Relaxed structures from a DFT study of the reaction Sb (adatom) + Si (top layer) → Sb (top layer) + Si (adatom) (an adatom's exchange into the top layer) on clean Si(001)-2×1, strained by −3.0% in its plane

They can include metastable forms and reference structures, such as a clean host or a free molecule. Learned potentials proposed many of the starting structures, and made any amorphous part.

A slab (H32SbSi112, net moment 1 μB), relaxed in r2SCAN+rVV10 with the first 64 atoms held:
145
Lattice="14.9135 0 0 0 14.9135 0 0 0 25" pbc="T T F"
H 1.864 0.753 6
H 5.593 0.753 6
H 9.321 0.753 6
H 13.049 0.753 6
H 1.864 2.975 6
H 5.593 2.975 6
H 9.321 2.975 6
H 13.049 2.975 6
H 1.864 4.482 6
H 5.593 4.482 6
H 9.321 4.482 6
H 13.049 4.482 6
H 1.864 6.704 6
H 5.593 6.704 6
H 9.321 6.704 6
H 13.049 6.704 6
H 1.864 8.21 6
H 5.593 8.21 6
H 9.321 8.21 6
H 13.049 8.21 6
H 1.864 10.432 6
H 5.593 10.432 6
H 9.321 10.432 6
H 13.049 10.432 6
H 1.864 11.938 6
H 5.593 11.938 6
H 9.321 11.938 6
H 13.049 11.938 6
H 1.864 14.16 6
H 5.593 14.16 6
H 9.321 14.16 6
H 13.049 14.16 6
Si 1.864 1.864 6.993
Si 5.593 1.864 6.993
Si 9.321 1.864 6.993
Si 13.049 1.864 6.993
Si 1.864 5.593 6.993
Si 5.593 5.593 6.993
Si 9.321 5.593 6.993
Si 13.049 5.593 6.993
Si 1.864 9.321 6.993
Si 5.593 9.321 6.993
Si 9.321 9.321 6.993
Si 13.049 9.321 6.993
Si 1.864 13.049 6.993
Si 5.593 13.049 6.993
Si 9.321 13.049 6.993
Si 13.049 13.049 6.993
Si 0 1.864 8.38
Si 3.728 1.864 8.38
Si 7.457 1.864 8.38
Si 11.185 1.864 8.38
Si 0 5.593 8.38
Si 3.728 5.593 8.38
Si 7.457 5.593 8.38
Si 11.185 5.593 8.38
Si 0 9.321 8.38
Si 3.728 9.321 8.38
Si 7.457 9.321 8.38
Si 11.185 9.321 8.38
Si 0 13.049 8.38
Si 3.728 13.049 8.38
Si 7.457 13.049 8.38
Si 11.185 13.049 8.38
Si 14.911 7.466 9.749
Si 3.785 -0.001 9.767
Si 7.446 0.002 9.775
Si 11.239 0.002 9.777
Si 14.88 0.004 9.777
Si 3.746 3.726 9.76
Si 7.395 3.73 9.774
Si 11.2 3.728 9.76
Si 14.869 3.719 9.751
Si 3.79 7.458 9.767
Si 7.433 7.456 9.772
Si 11.227 7.456 9.769
Si 3.75 11.186 9.763
Si 7.409 11.18 9.781
Si 11.204 11.184 9.767
Si 14.851 11.186 9.771
Si 1.882 0.004 11.063
Si 9.347 0.01 11.094
Si 1.844 3.726 11.06
Si 9.304 3.708 11.077
Si 9.334 7.443 11.094
Si 1.887 7.461 11.065
Si 1.844 11.189 11.06
Si 9.315 11.166 11.091
Si 5.553 3.719 11.24
Si 13.04 3.692 11.2
Si 5.612 7.457 11.249
Si 13.087 7.492 11.195
Si 5.563 11.187 11.243
Si 13.016 11.198 11.248
Si 5.616 14.909 11.24
Si 13.06 0.018 11.269
Si 1.858 1.867 12.431
Si 1.84 5.591 12.419
Si 9.169 5.567 12.436
Si 1.865 9.327 12.426
Si 9.322 13.043 12.439
Si 1.862 13.052 12.424
Si 9.336 1.871 12.473
Si 13.119 5.594 12.533
Si 9.307 9.297 12.468
Si 5.587 1.854 12.668
Si 13.016 1.887 12.715
Si 5.554 5.583 12.661
Si 5.584 9.329 12.674
Si 13.061 9.325 12.67
Si 5.594 13.049 12.676
Si 13.038 13.058 12.69
Si 11.14 5.608 13.727
Si 3.639 1.741 13.979
Si 0.077 1.991 13.977
Si 7.526 1.989 13.975
Si 0.056 5.476 13.964
Si 7.462 5.455 14.003
Si 3.61 5.701 13.962
Si 3.636 9.197 13.981
Si 11.124 9.283 14.002
Si 7.531 9.421 13.978
Si 0.09 9.454 13.974
Si 0.087 12.938 13.974
Si 7.544 12.943 13.982
Si 3.638 13.161 13.973
Si 11.09 13.196 14.003
Si 11.067 1.859 14.057
Si 0.987 0.009 14.719
Si 8.438 0.017 14.726
Si 2.719 3.718 14.714
Si 0.965 7.457 14.705
Si 2.736 11.18 14.724
Si 10.146 11.238 14.767
Si 10.199 3.803 15.072
Si 7.991 7.438 15.079
Si 10.336 7.385 15.123
Si 10.635 0.039 15.519
Si 0.508 3.738 15.509
Si 7.87 3.718 15.543
Si 3.166 7.442 15.505
Si 0.531 11.195 15.517
Si 7.941 11.185 15.508
Si 3.189 14.907 15.51
Sb 11.714 5.537 16.29

A slab (H32SbSi112, net moment 1 μB), relaxed in r2SCAN+rVV10 with the first 64 atoms held:
145
Lattice="14.9135 0 0 0 14.9135 0 0 0 25" pbc="T T F"
H 1.864 0.753 6
H 5.593 0.753 6
H 9.321 0.753 6
H 13.049 0.753 6
H 1.864 2.975 6
H 5.593 2.975 6
H 9.321 2.975 6
H 13.049 2.975 6
H 1.864 4.482 6
H 5.593 4.482 6
H 9.321 4.482 6
H 13.049 4.482 6
H 1.864 6.704 6
H 5.593 6.704 6
H 9.321 6.704 6
H 13.049 6.704 6
H 1.864 8.21 6
H 5.593 8.21 6
H 9.321 8.21 6
H 13.049 8.21 6
H 1.864 10.432 6
H 5.593 10.432 6
H 9.321 10.432 6
H 13.049 10.432 6
H 1.864 11.938 6
H 5.593 11.938 6
H 9.321 11.938 6
H 13.049 11.938 6
H 1.864 14.16 6
H 5.593 14.16 6
H 9.321 14.16 6
H 13.049 14.16 6
Si 1.864 1.864 6.993
Si 5.593 1.864 6.993
Si 9.321 1.864 6.993
Si 13.049 1.864 6.993
Si 1.864 5.593 6.993
Si 5.593 5.593 6.993
Si 9.321 5.593 6.993
Si 13.049 5.593 6.993
Si 1.864 9.321 6.993
Si 5.593 9.321 6.993
Si 9.321 9.321 6.993
Si 13.049 9.321 6.993
Si 1.864 13.049 6.993
Si 5.593 13.049 6.993
Si 9.321 13.049 6.993
Si 13.049 13.049 6.993
Si 0 1.864 8.38
Si 3.728 1.864 8.38
Si 7.457 1.864 8.38
Si 11.185 1.864 8.38
Si 0 5.593 8.38
Si 3.728 5.593 8.38
Si 7.457 5.593 8.38
Si 11.185 5.593 8.38
Si 0 9.321 8.38
Si 3.728 9.321 8.38
Si 7.457 9.321 8.38
Si 11.185 9.321 8.38
Si 0 13.049 8.38
Si 3.728 13.049 8.38
Si 7.457 13.049 8.38
Si 11.185 13.049 8.38
Si 11.178 11.196 9.746
Si 7.442 0.002 9.763
Si 11.251 0 9.771
Si 3.737 3.73 9.777
Si 7.408 3.727 9.774
Si 11.219 3.733 9.779
Si 14.863 3.729 9.777
Si 11.228 7.447 9.752
Si 3.792 7.456 9.772
Si 7.43 7.454 9.75
Si 14.904 7.459 9.769
Si 3.749 11.188 9.765
Si 7.406 11.186 9.769
Si 14.868 11.186 9.762
Si 3.776 14.907 9.782
Si 14.896 14.908 9.774
Si 9.328 7.455 11.044
Si 9.347 0.005 11.063
Si 1.835 3.745 11.102
Si 9.312 3.74 11.08
Si 1.896 7.434 11.08
Si 1.849 11.163 11.077
Si 9.302 11.174 11.084
Si 1.874 14.891 11.101
Si 5.625 0.006 11.239
Si 5.567 3.721 11.238
Si 5.631 7.438 11.237
Si 13.056 7.425 11.204
Si 5.571 11.185 11.233
Si 13.003 11.233 11.179
Si 13.081 0.014 11.256
Si 13.042 3.752 11.268
Si 1.854 1.857 12.443
Si 9.324 1.866 12.435
Si 9.286 5.619 12.424
Si 1.947 9.304 12.443
Si 9.306 9.292 12.425
Si 9.316 13.054 12.427
Si 1.834 5.605 12.489
Si 12.993 9.343 12.515
Si 1.829 13.001 12.475
Si 5.648 9.315 12.639
Si 5.588 1.861 12.678
Si 13.049 1.879 12.69
Si 5.596 5.572 12.67
Si 13.105 5.619 12.719
Si 5.608 13.055 12.658
Si 13.021 13.051 12.675
Si 0.024 9.342 13.749
Si 11.092 5.635 13.91
Si 11.119 9.295 13.909
Si 3.633 1.748 13.982
Si 11.099 1.735 13.994
Si 0.08 2.015 14.003
Si 7.541 1.974 13.98
Si 7.55 5.503 13.967
Si 3.655 5.703 13.974
Si 3.744 9.113 13.968
Si 7.573 9.399 13.966
Si 0.025 12.947 14.029
Si 7.546 12.939 13.981
Si 3.663 13.165 13.966
Si 11.084 13.199 13.988
Si 0.125 5.639 14.092
Si 8.452 0.002 14.729
Si 2.74 3.738 14.736
Si 10.152 3.692 14.717
Si 2.943 11.119 14.681
Si 10.162 11.232 14.705
Si 0.968 0.024 14.757
Si 8.02 7.45 15.132
Si 0.912 7.591 15.206
Si 0.677 11.059 15.296
Si 10.653 0.008 15.541
Si 7.959 3.737 15.492
Si 0.544 3.775 15.515
Si 3.289 7.432 15.54
Si 7.969 11.17 15.489
Si 3.181 14.903 15.502
Sb 10.627 7.469 15.677
Si 14.341 9.188 16.06
